Relaxed structures: P21/m ZrSe3(001) on Fm-3m BaF2(111)

4 cells of ZrSe3(001) on 5 of BaF2(111), with [010] along [1-21]; the film is strained by +0.4% and +0.2% in the plane and +0.5% along its normal. The learned potential PET-MAD placed the film on the substrate, for up to three pairs of terminations. DFT then relaxed up to 6 Å on each side of the interface, with the rest of the substrate held and the rest of the film rigid, and the same atoms of each slab alone.

The interface (30 Ba, 60 F, 72 Se and 24 Zr atoms), relaxed in r2SCAN+rVV10:
186
Lattice="0 7.5386 0 -10.881 -3.7693 0 0 0 60.48" pbc="T T F"
F -8.704 -0.002 6.556
F -4.352 -0.002 6.556
F -6.528 3.768 6.556
F -2.176 3.768 6.556
F 0 7.537 6.556
Ba -8.708 -2.518 7.382
Ba -6.532 1.251 7.382
Ba -2.179 1.251 7.382
Ba -4.355 5.02 7.382
Ba -0.003 5.02 7.382
F -6.529 -1.26 8.289
F -8.706 2.509 8.289
F -4.353 2.509 8.289
F -0.001 2.509 8.289
F -2.177 6.278 8.289
F -8.704 -2.511 10.026
F -6.528 1.258 10.026
F -2.175 1.258 10.026
F -4.352 5.028 10.026
F 0.001 5.027 10.026
Ba -6.533 -1.257 10.935
Ba -8.709 2.512 10.935
Ba -4.357 2.512 10.935
Ba -0.004 2.512 10.935
Ba -2.181 6.282 10.935
F -8.705 0 11.836
F -4.352 0 11.836
F 0 0 11.836
F -6.529 3.769 11.836
F -2.176 3.769 11.836
F -6.529 -1.256 13.613
F -8.705 2.513 13.613
F -4.352 2.513 13.613
F 0 2.513 13.613
F -2.176 6.282 13.613
Ba -8.705 0 14.502
Ba -4.352 0 14.502
Ba 0 0 14.502
Ba -6.529 3.769 14.502
Ba -2.176 3.769 14.502
F -8.705 -2.513 15.39
F -6.529 1.256 15.39
F -2.176 1.256 15.39
F -4.352 5.026 15.39
F 0 5.026 15.39
F -8.705 0 17.167
F -4.352 0 17.167
F 0 0 17.167
F -6.529 3.769 17.167
F -2.176 3.769 17.167
Ba -8.705 -2.513 18.055
Ba -6.529 1.256 18.055
Ba -2.176 1.256 18.055
Ba -4.352 5.026 18.055
Ba 0 5.026 18.055
F -6.529 -1.256 18.944
F -8.705 2.513 18.944
F -4.352 2.513 18.944
F 0 2.513 18.944
F -2.176 6.282 18.944
F -8.705 -2.513 20.721
F -6.529 1.256 20.721
F -2.176 1.256 20.721
F -4.352 5.026 20.721
F 0 5.026 20.721
Ba -6.529 -1.256 21.616
Ba -8.706 2.513 21.617
Ba -4.351 2.513 21.62
Ba -0.002 2.513 21.622
Ba -2.176 6.279 21.622
F -8.706 -0.001 22.523
F -4.35 0 22.524
F -0.002 0 22.527
F -6.528 3.769 22.52
F -2.176 3.768 22.538
F -6.527 -1.254 24.25
F -8.708 2.514 24.252
F -4.349 2.512 24.259
F -0.003 2.51 24.262
F -2.175 6.277 24.263
Ba -8.699 0.003 25.162
Ba -4.351 0.002 25.162
Ba -0.001 0 25.166
Ba -6.534 3.774 25.157
Ba -2.178 3.764 25.185
F -8.701 -2.513 25.967
F -10.872 1.245 25.97
F -2.179 1.243 25.991
F -6.528 1.258 25.963
F -4.364 5.019 25.966
Se -9.253 -0.786 28.711
Se -6.157 -0.83 28.656
Se -3.808 -0.795 28.706
Se -3.841 2.95 28.66
Se -0.718 2.947 28.667
Se -9.277 2.952 28.66
Se -6.187 2.975 28.717
Se -0.745 6.732 28.7
Zr -10.433 -2.695 30.313
Zr -10.445 1.078 30.313
Zr -5.005 1.074 30.313
Zr -4.989 4.846 30.313
Se -7.721 1.075 31.273
Se -2.279 1.078 31.272
Se -7.717 4.845 31.273
Se -2.278 4.841 31.272
Se -10.439 -0.81 32.297
Se -4.998 -0.807 32.297
Se -10.436 2.963 32.297
Se -4.995 2.96 32.297
Zr -7.718 -0.809 33.253
Zr -7.718 2.96 33.253
Zr -2.278 2.96 33.253
Zr -2.278 6.729 33.253
Se -8.875 -2.606 34.921
Se -6.539 0.984 34.885
Se -1.099 0.984 34.885
Se -8.875 1.163 34.921
Se -3.434 1.163 34.921
Se -6.539 4.753 34.885
Se -1.099 4.753 34.885
Se -3.434 4.932 34.921
Se -10.529 -0.896 38.148
Se -5.088 -0.896 38.148
Se -10.529 2.873 38.148
Se -5.088 2.873 38.148
Se -7.421 -0.71 38.189
Se -7.421 3.059 38.189
Se -1.98 3.059 38.189
Se -1.98 6.829 38.189
Zr -6.241 1.083 39.822
Zr -0.8 1.083 39.822
Zr -6.241 4.853 39.822
Zr -0.8 4.853 39.822
Se -8.963 -2.695 40.782
Se -8.963 1.075 40.782
Se -3.522 1.075 40.782
Se -3.522 4.844 40.782
Se -6.237 -0.803 41.803
Se -6.237 2.966 41.803
Se -0.797 2.966 41.803
Se -0.797 6.736 41.803
Zr -8.957 -0.809 42.764
Zr -3.517 -0.809 42.764
Zr -8.957 2.96 42.764
Zr -3.517 2.96 42.764
Se -10.114 -2.606 44.432
Se -7.779 0.984 44.396
Se -2.338 0.984 44.396
Se -10.114 1.163 44.432
Se -4.673 1.163 44.432
Se -7.779 4.753 44.396
Se -2.338 4.753 44.396
Se -4.673 4.932 44.432
Se -6.327 -0.896 47.66
Se -8.66 -0.71 47.701
Se -3.219 -0.71 47.701
Se -6.327 2.873 47.66
Se -0.887 2.873 47.66
Se -8.66 3.059 47.701
Se -3.219 3.059 47.701
Se -0.887 6.643 47.66
Zr -7.48 1.083 49.334
Zr -2.04 1.083 49.334
Zr -7.48 4.853 49.334
Zr -2.04 4.853 49.334
Se -10.203 -2.688 50.302
Se -10.203 1.081 50.302
Se -4.763 1.081 50.302
Se -4.763 4.85 50.302
Se -7.479 -0.802 51.303
Se -7.479 2.968 51.303
Se -2.038 2.968 51.303
Se -2.038 6.737 51.303
Zr -10.202 -0.803 52.284
Zr -4.761 -0.803 52.284
Zr -10.202 2.967 52.284
Zr -4.761 2.967 52.284
Se -9.033 -2.679 53.921
Se -9.033 1.09 53.921
Se -5.932 1.073 53.916
Se -3.592 1.09 53.921
Se -0.492 1.073 53.916
Se -5.932 4.842 53.916
Se -0.492 4.842 53.916
Se -3.592 4.86 53.921

The strained slab of P21/m ZrSe3(001) alone (72 Se and 24 Zr atoms), relaxed in r2SCAN+rVV10:
96
Lattice="0 7.5386 0 -10.881 -3.7693 0 0 0 38.4" pbc="T T F"
Se -9.268 -0.815 6.583
Se -6.174 -0.816 6.586
Se -3.827 -0.816 6.584
Se -9.268 2.954 6.584
Se -6.174 2.953 6.586
Se -3.827 2.954 6.583
Se -0.733 2.953 6.586
Se -0.733 6.723 6.586
Zr -10.44 -2.701 8.216
Zr -10.44 1.069 8.216
Zr -4.999 1.069 8.216
Zr -4.999 4.838 8.216
Se -7.721 1.069 9.179
Se -2.28 1.069 9.179
Se -7.721 4.838 9.179
Se -2.28 4.839 9.179
Se -10.439 -0.816 10.202
Se -4.999 -0.816 10.201
Se -10.439 2.954 10.201
Se -4.999 2.953 10.201
Zr -7.72 -0.816 11.16
Zr -7.72 2.954 11.16
Zr -2.28 2.954 11.16
Zr -2.28 6.723 11.16
Se -8.877 -2.613 12.828
Se -6.541 0.977 12.792
Se -1.101 0.977 12.792
Se -8.877 1.157 12.828
Se -3.436 1.157 12.828
Se -6.541 4.747 12.792
Se -1.101 4.747 12.792
Se -3.436 4.926 12.828
Se -10.531 -0.903 16.055
Se -5.09 -0.903 16.055
Se -7.423 -0.717 16.096
Se -10.531 2.867 16.055
Se -5.09 2.867 16.055
Se -7.423 3.053 16.096
Se -1.982 3.053 16.096
Se -1.982 6.822 16.096
Zr -6.243 1.077 17.729
Zr -0.802 1.077 17.729
Zr -6.243 4.846 17.729
Zr -0.802 4.846 17.729
Se -8.964 -2.701 18.689
Se -8.964 1.068 18.689
Se -3.524 1.068 18.689
Se -3.524 4.838 18.689
Se -6.239 -0.809 19.71
Se -6.239 2.96 19.71
Se -0.799 2.96 19.71
Se -0.799 6.729 19.71
Zr -8.959 -0.816 20.671
Zr -3.519 -0.816 20.671
Zr -8.959 2.954 20.671
Zr -3.519 2.954 20.671
Se -10.116 -2.613 22.339
Se -7.78 0.977 22.303
Se -2.34 0.977 22.303
Se -10.116 1.157 22.339
Se -4.675 1.157 22.339
Se -7.78 4.747 22.303
Se -2.34 4.747 22.303
Se -4.675 4.926 22.339
Se -6.329 -0.903 25.567
Se -8.662 -0.717 25.608
Se -3.221 -0.716 25.608
Se -6.329 2.867 25.567
Se -0.889 2.867 25.567
Se -8.662 3.053 25.608
Se -3.221 3.053 25.608
Se -0.889 6.636 25.567
Zr -7.482 1.077 27.241
Zr -2.042 1.077 27.241
Zr -7.482 4.846 27.241
Zr -2.042 4.846 27.241
Se -10.205 -2.695 28.209
Se -10.205 1.075 28.209
Se -4.765 1.075 28.209
Se -4.765 4.844 28.209
Se -7.481 -0.808 29.21
Se -7.481 2.961 29.21
Se -2.04 2.961 29.21
Se -2.04 6.73 29.21
Zr -10.204 -0.809 30.191
Zr -4.763 -0.809 30.191
Zr -10.204 2.96 30.191
Zr -4.763 2.96 30.191
Se -9.035 -2.686 31.828
Se -9.035 1.084 31.828
Se -5.934 1.066 31.823
Se -3.594 1.084 31.828
Se -0.494 1.066 31.823
Se -5.934 4.836 31.823
Se -0.494 4.836 31.823
Se -3.594 4.853 31.828
